Relaxed structures: P-6m2 MoP(10-11) on Pbcn V2C(010)

5 cells of MoP(10-11) on 3 of V2C(010), with [11-2-3] along [100]; the film is strained by +3.5% and −4.6% in the plane and +0.6% along its normal. The learned potential PET-MAD placed the film on the substrate, for up to three pairs of terminations. DFT then relaxed up to 6 Å on each side of the interface, with the rest of the substrate held and the rest of the film rigid, and the same atoms of each slab alone.

The interface (30 C, 30 Mo, 30 P and 60 V atoms), relaxed in r2SCAN+rVV10:
150
Lattice="4.5037 0 0 0 14.9909 0 0 0 40.32" pbc="T T F"
C 0.001 1.245 7.408
C 0.001 6.242 7.408
C 0.001 11.239 7.408
V 3.382 2.794 7.536
V 1.121 4.696 7.538
V 3.382 7.791 7.536
V 1.121 9.693 7.538
V 3.382 12.788 7.536
V 1.121 14.69 7.538
V 3.278 0.342 8.749
V 1.227 2.15 8.748
V 3.278 5.339 8.749
V 1.227 7.147 8.748
V 3.278 10.336 8.749
V 1.227 12.144 8.748
C 0.001 3.744 8.83
C 0.001 8.741 8.83
C 0.001 13.738 8.83
C 2.252 1.246 10.262
V 3.417 2.862 10.304
V 1.085 4.627 10.306
C 2.252 6.243 10.262
V 3.417 7.859 10.304
V 1.085 9.624 10.306
C 2.252 11.24 10.262
V 3.417 12.857 10.304
V 1.085 14.621 10.306
V 3.404 0.373 11.643
V 1.099 2.122 11.64
V 3.404 5.37 11.643
V 1.099 7.119 11.64
V 3.404 10.367 11.643
V 1.099 12.116 11.64
C 2.252 3.745 11.687
C 2.252 8.742 11.687
C 2.252 13.739 11.687
C 0 1.249 13.108
C 0 6.246 13.108
C 0 11.243 13.108
V 3.341 2.877 13.156
V 1.162 4.618 13.156
V 3.341 7.874 13.156
V 1.162 9.615 13.156
V 3.341 12.871 13.156
V 1.162 14.612 13.156
V 3.341 0.379 14.496
V 1.162 2.12 14.496
C 0 3.748 14.544
V 3.341 5.375 14.496
V 1.162 7.117 14.496
C 0 8.745 14.544
V 3.341 10.373 14.496
V 1.162 12.114 14.496
C 0 13.742 14.544
C 2.245 1.286 15.969
C 2.274 6.233 15.982
V 3.419 7.871 16.027
V 1.093 9.6 16.032
C 2.235 11.234 15.964
V 3.395 12.866 15.994
V 1.083 14.642 15.988
V 3.422 2.909 16.064
V 1.106 4.604 16.051
V 3.397 0.394 17.303
V 1.115 7.117 17.33
V 3.404 10.367 17.333
V 1.067 12.123 17.326
V 1.078 2.141 17.387
V 3.432 5.381 17.416
C 2.256 8.74 17.448
C 2.232 13.76 17.352
C 2.278 3.744 17.477
C 4.417 1.293 18.806
C 0.096 6.24 18.829
C 4.456 11.246 18.796
V 3.247 12.841 18.835
V 1.1 14.656 18.787
V 3.471 7.907 18.895
V 1.23 4.585 18.986
V 1.122 9.626 18.956
V 3.292 2.93 19.062
V 1.4 7.117 20.047
V 3.241 0.307 20.062
V 3.241 10.38 20.098
V 1.102 12.205 20.089
C 4.468 13.751 20.134
V 1.014 2.011 20.274
V 3.595 5.497 20.343
C 0.096 3.773 20.439
C 0.045 8.766 20.445
Mo 1.534 4.499 21.982
Mo 3.538 13.294 21.985
P 3.74 3.58 22.141
P 0.31 0.551 22.217
Mo 2.587 1.45 22.166
Mo 0.542 7.492 22.238
Mo 0.055 10.31 22.158
P 2.742 6.611 22.259
P 2.256 9.528 22.334
P 1.275 12.467 22.395
Mo 0.376 2.283 24.107
Mo 3.944 5.277 24.115
Mo 1.324 14.271 24.105
Mo 3.03 8.234 24.226
Mo 2.27 11.225 24.183
P 1.661 4.372 24.43
P 3.541 13.37 24.449
P 2.596 1.395 24.54
P 0.734 7.352 24.599
P 4.465 10.35 24.56
Mo 3.586 0.061 26.268
Mo 2.662 3.089 26.27
Mo 1.783 6.047 26.271
Mo 0.869 9.052 26.324
Mo 4.495 12.073 26.284
P 0.37 2.187 26.573
P 3.998 5.172 26.574
P 3.075 8.178 26.645
P 2.193 11.182 26.61
P 1.294 14.175 26.569
Mo 1.368 0.882 28.377
Mo 0.467 3.88 28.377
Mo 4.07 6.878 28.377
Mo 3.169 9.877 28.377
Mo 2.269 12.875 28.377
P 3.575 0.014 28.727
P 2.674 3.012 28.727
P 1.774 6.01 28.727
P 0.873 9.008 28.727
P 4.476 12.006 28.727
Mo 3.683 1.716 30.481
Mo 2.783 4.715 30.481
Mo 1.882 7.713 30.481
Mo 0.981 10.711 30.481
Mo 0.08 13.709 30.481
P 1.408 0.865 30.82
P 0.507 3.863 30.82
P 4.11 6.861 30.82
P 3.209 9.859 30.82
P 2.309 12.857 30.82
Mo 1.573 2.592 32.472
Mo 0.672 5.59 32.472
Mo 4.275 8.588 32.472
Mo 3.374 11.587 32.472
Mo 2.474 14.585 32.472
P 3.761 1.659 32.979
P 2.86 4.657 32.979
P 1.96 7.655 32.979
P 1.059 10.653 32.979
P 0.158 13.652 32.979

The strained slab of P-6m2 MoP(10-11) alone (30 Mo and 30 P atoms), relaxed in r2SCAN+rVV10:
60
Lattice="4.5037 0 0 0 14.9909 0 0 0 24" pbc="T T F"
P 0.279 0.577 6.553
Mo 2.551 1.498 6.646
P 3.882 3.575 6.553
Mo 1.65 4.496 6.646
P 2.982 6.573 6.553
Mo 0.749 7.494 6.646
P 2.081 9.572 6.553
Mo 4.352 10.492 6.646
P 1.18 12.57 6.553
Mo 3.452 13.49 6.646
Mo 0.404 2.334 8.577
Mo 4.007 5.332 8.577
Mo 3.106 8.33 8.577
Mo 2.205 11.328 8.577
Mo 1.304 14.326 8.577
P 2.608 1.434 8.923
P 1.707 4.432 8.923
P 0.806 7.431 8.923
P 4.41 10.429 8.923
P 3.509 13.427 8.923
Mo 3.608 0.153 10.702
Mo 2.707 3.152 10.702
Mo 1.806 6.15 10.702
Mo 0.905 9.148 10.702
Mo 0.005 12.146 10.702
P 0.414 2.266 10.998
P 4.017 5.264 10.998
P 3.116 8.262 10.998
P 2.215 11.261 10.998
P 1.315 14.259 10.998
Mo 1.413 0.977 12.786
Mo 0.513 3.975 12.786
Mo 4.115 6.973 12.786
Mo 3.215 9.971 12.786
Mo 2.314 12.97 12.786
P 3.621 0.108 13.137
P 2.72 3.107 13.137
P 1.819 6.105 13.137
P 0.918 9.103 13.137
P 0.018 12.101 13.137
Mo 3.729 1.811 14.89
Mo 2.828 4.809 14.89
Mo 1.927 7.808 14.89
Mo 1.027 10.806 14.89
Mo 0.126 13.804 14.89
P 1.454 0.959 15.229
P 0.553 3.957 15.229
P 4.156 6.956 15.229
P 3.255 9.954 15.229
P 2.354 12.952 15.229
Mo 1.619 2.687 16.881
Mo 0.718 5.685 16.881
Mo 4.321 8.683 16.881
Mo 3.42 11.681 16.881
Mo 2.519 14.68 16.881
P 3.807 1.754 17.389
P 2.906 4.752 17.389
P 2.005 7.75 17.389
P 1.105 10.748 17.389
P 0.204 13.746 17.389

The interface (30 C, 30 Mo, 30 P and 60 V atoms), relaxed in r2SCAN+rVV10:
150
Lattice="4.5037 0 0 0 14.9909 0 0 0 40.32" pbc="T T F"
C 0 3.747 7.349
C 0 8.743 7.349
C 0 13.741 7.349
V 3.554 0.379 7.535
V 0.926 2.102 7.546
V 3.554 5.376 7.535
V 0.926 7.099 7.546
V 3.554 10.373 7.535
V 0.926 12.096 7.546
C 2.25 1.245 8.774
V 3.391 2.885 8.837
V 1.112 4.599 8.836
C 2.25 6.242 8.774
V 3.391 7.882 8.837
V 1.112 9.596 8.836
C 2.25 11.239 8.774
V 3.391 12.879 8.837
V 1.112 14.593 8.836
V 3.391 0.372 10.215
V 1.112 2.123 10.216
V 3.391 5.369 10.215
V 1.112 7.12 10.216
V 3.391 10.366 10.215
V 1.112 12.117 10.216
C 2.251 3.746 10.274
C 2.251 8.743 10.274
C 2.251 13.74 10.274
C 0.001 1.248 11.671
V 3.359 2.872 11.726
V 1.147 4.623 11.729
C 0.001 6.245 11.671
V 3.359 7.869 11.726
V 1.147 9.62 11.729
C 0.001 11.242 11.671
V 3.359 12.866 11.726
V 1.147 14.617 11.729
V 3.341 0.379 13.062
V 1.162 2.12 13.062
C 0 3.748 13.11
V 3.341 5.375 13.062
V 1.162 7.117 13.062
C 0 8.745 13.11
V 3.341 10.373 13.062
V 1.162 12.114 13.062
C 0 13.742 13.11
C 2.252 1.249 14.542
C 2.252 6.246 14.542
C 2.252 11.243 14.542
V 3.414 2.877 14.59
V 1.09 4.618 14.59
V 3.414 7.874 14.59
V 1.09 9.615 14.59
V 3.414 12.871 14.59
V 1.09 14.612 14.59
V 3.407 0.38 15.928
V 1.115 2.139 15.932
V 3.449 5.391 15.931
V 1.079 7.105 15.931
V 3.389 10.345 15.914
V 1.071 12.106 15.92
C 2.281 3.765 15.981
C 2.239 8.723 15.984
C 2.231 13.744 15.957
C 0.011 1.254 17.388
V 3.428 2.918 17.433
C 0.038 6.249 17.444
V 1.091 9.578 17.42
C 4.455 11.228 17.36
V 3.293 12.862 17.412
V 1.113 14.59 17.424
V 1.263 4.68 17.493
V 3.3 7.817 17.489
V 3.27 10.392 18.747
V 3.312 0.414 18.782
V 1.224 2.061 18.777
C 0.191 3.768 18.845
V 1.018 12.096 18.79
C 4.4 13.742 18.813
V 3.455 5.382 18.89
V 1.159 7.105 18.904
C 4.405 8.728 18.867
V 3.412 2.869 20.049
V 1.152 9.584 20.145
V 3.181 12.889 20.139
V 1.153 14.543 20.117
C 2.213 11.234 20.196
V 1.407 4.434 20.326
V 3.16 8.023 20.303
C 2.272 1.201 20.437
C 2.349 6.183 20.413
Mo 3.751 5.454 22.022
Mo 1.226 11.686 22.031
P 1.447 6.381 22.072
P 0.456 3.351 22.247
Mo 0.285 8.5 22.225
P 4.403 0.43 22.333
Mo 2.755 2.446 22.3
P 2.52 9.418 22.284
Mo 2.182 14.652 22.278
P 3.467 12.519 22.427
Mo 3.522 10.707 24.15
Mo 1.653 4.682 24.153
Mo 2.568 7.671 24.154
Mo 4.459 13.743 24.235
Mo 0.713 1.727 24.265
P 3.868 5.594 24.456
P 1.236 11.593 24.492
P 2.925 2.616 24.648
P 0.279 8.579 24.577
P 2.146 14.605 24.645
Mo 3.986 3.922 26.315
Mo 0.363 6.873 26.308
Mo 1.281 9.902 26.31
Mo 2.184 12.879 26.336
Mo 3.068 0.918 26.377
P 1.699 4.795 26.614
P 2.571 7.78 26.615
P 3.494 10.78 26.616
P 0.771 1.794 26.683
P 4.389 13.774 26.663
Mo 0.864 0.09 28.423
Mo 1.765 3.088 28.423
Mo 2.666 6.087 28.423
Mo 3.566 9.085 28.423
Mo 4.467 12.083 28.423
P 3.071 0.959 28.774
P 3.972 3.957 28.774
P 0.369 6.955 28.774
P 1.27 9.953 28.774
P 2.171 12.951 28.774
Mo 4.08 2.254 30.527
Mo 0.478 5.252 30.527
Mo 1.378 8.25 30.527
Mo 2.279 11.249 30.527
Mo 3.18 14.247 30.527
P 0.904 0.108 30.866
P 1.805 3.106 30.866
P 2.706 6.104 30.866
P 3.607 9.102 30.866
P 0.004 12.101 30.866
Mo 1.97 1.378 32.518
Mo 2.871 4.377 32.518
Mo 3.772 7.375 32.518
Mo 0.169 10.373 32.518
Mo 1.069 13.371 32.518
P 4.158 2.312 33.026
P 0.555 5.31 33.026
P 1.456 8.308 33.026
P 2.357 11.306 33.026
P 3.258 14.305 33.026
